Relaxed structures: Zr3RhGa5

One point defect at a time was put into Zr3RhGa5: Zr vacancy; Ga-on-Zr antisite. The perfect cell has 27 atoms. Its lattice was held, and the atoms relaxed.

A neutral Zr vacancy in Zr3RhGa5 (P31m), 27-atom cell, relaxed in r2SCAN:
26
Lattice="3.3209 5.752 -4.0483 3.3209 -5.752 -4.0483 -6.6418 0 -4.0483" pbc="T T T"
Ga -1.617 0 -10.097
Zr -1.38 -2.394 -8.06
Rh 0.031 0 -8.112
Zr 2.744 0 -8.061
Rh 6.556 0 -8.083
Zr -1.38 2.394 -8.06
Ga -0.007 -3.9 -6.15
Ga -0.007 3.9 -6.15
Ga -2.522 -4.325 -6.119
Ga 3.323 -1.935 -6.086
Ga 0.812 -1.426 -6.077
Ga -1.615 0 -6.058
Ga 0.812 1.426 -6.077
Ga 3.323 1.935 -6.086
Ga -2.522 4.325 -6.119
Ga -3.347 -1.857 -5.984
Ga -3.347 1.857 -5.984
Zr 1.955 -3.376 -4.056
Zr -1.344 -2.361 -4.075
Zr 2.769 0 -4.089
Zr -1.344 2.361 -4.075
Zr 1.955 3.376 -4.056
Rh 0.051 0 -4.046
Ga -1.622 0 -2.07
Ga 0.812 -1.392 -1.967
Ga 0.812 1.392 -1.967

A neutral Zr vacancy in Zr3RhGa5 (P31m), 27-atom cell, relaxed in PBEsol:
26
Lattice="3.3041 5.7228 -4.0091 3.3041 -5.7228 -4.0091 -6.6082 0 -4.0091" pbc="T T T"
Ga -1.614 0 -10.003
Zr -1.38 -2.37 -7.978
Rh 0.028 0 -8.032
Zr 2.731 0 -7.987
Rh 6.541 0 -8.004
Zr -1.38 2.37 -7.978
Ga -2.514 -4.295 -6.054
Ga -0.008 -3.89 -6.102
Ga -0.008 3.89 -6.102
Ga -2.514 4.295 -6.054
Ga 3.307 -1.922 -6.025
Ga 0.809 -1.426 -6.021
Ga -1.608 0 -5.996
Ga 0.809 1.426 -6.021
Ga 3.307 1.922 -6.025
Ga -3.334 -1.842 -5.915
Ga -3.334 1.842 -5.915
Zr 1.944 -3.358 -4.018
Zr -1.328 -2.358 -4.038
Rh 0.056 0 -4.01
Zr 2.755 0 -4.044
Zr -1.328 2.358 -4.038
Zr 1.944 3.358 -4.018
Ga 0.805 -1.392 -1.952
Ga -1.609 0 -2.049
Ga 0.805 1.392 -1.952

A neutral Ga-on-Zr antisite in Zr3RhGa5 (P31m), 27-atom cell, relaxed in r2SCAN:
27
Lattice="3.3209 5.752 -4.0483 3.3209 -5.752 -4.0483 -6.6418 0 -4.0483" pbc="T T T"
Ga -1.585 0 -10.16
Ga 0.766 -1.463 -10.079
Ga 0.766 1.463 -10.079
Zr -1.359 -2.485 -8.08
Rh -0.026 0 -8.116
Zr -1.359 2.485 -8.08
Zr 2.684 0 -7.995
Ga -3.333 -1.853 -6.101
Ga 3.325 -1.945 -6.104
Ga 0.804 -1.423 -6.074
Ga -1.605 0 -6.121
Ga 0.804 1.423 -6.074
Ga -3.333 1.853 -6.101
Ga 3.325 1.945 -6.104
Ga -0.011 -3.873 -6.01
Ga -0.011 3.873 -6.01
Zr 2.78 0 -4.167
Zr 1.976 -3.386 -4.051
Zr -1.428 -2.304 -4.05
Rh 0.023 0 -4.054
Zr -1.428 2.304 -4.05
Zr 1.976 3.386 -4.051
Rh -6.463 0 -4.035
Ga -3.92 0 -4.034
Ga 0.79 -1.416 -2.064
Ga 0.79 1.416 -2.064
Ga -1.59 0 -1.952

A neutral Ga-on-Zr antisite in Zr3RhGa5 (P31m), 27-atom cell, relaxed in PBEsol:
27
Lattice="3.3041 5.7228 -4.0091 3.3041 -5.7228 -4.0091 -6.6082 0 -4.0091" pbc="T T T"
Ga -1.584 0 -10.069
Ga 0.766 -1.457 -9.979
Ga 0.766 1.457 -9.979
Zr -1.357 -2.463 -8.001
Rh -0.03 0 -8.037
Zr -1.357 2.463 -8.001
Zr 2.672 0 -7.924
Ga -1.603 0 -6.056
Ga -0.011 -3.855 -5.953
Ga 3.308 -1.934 -6.044
Ga -3.319 -1.846 -6.042
Ga 0.8 -1.42 -6.016
Ga 0.8 1.42 -6.016
Ga -3.319 1.846 -6.042
Ga 3.308 1.934 -6.044
Ga -0.011 3.855 -5.953
Zr 2.767 0 -4.121
Zr 1.964 -3.369 -4.013
Zr -1.421 -2.301 -4.012
Rh -6.427 0 -3.995
Ga -3.884 0 -3.991
Rh 0.021 0 -4.016
Zr -1.421 2.301 -4.012
Zr 1.964 3.369 -4.013
Ga 0.791 -1.413 -2.046
Ga 0.791 1.413 -2.046
Ga -1.58 0 -1.929
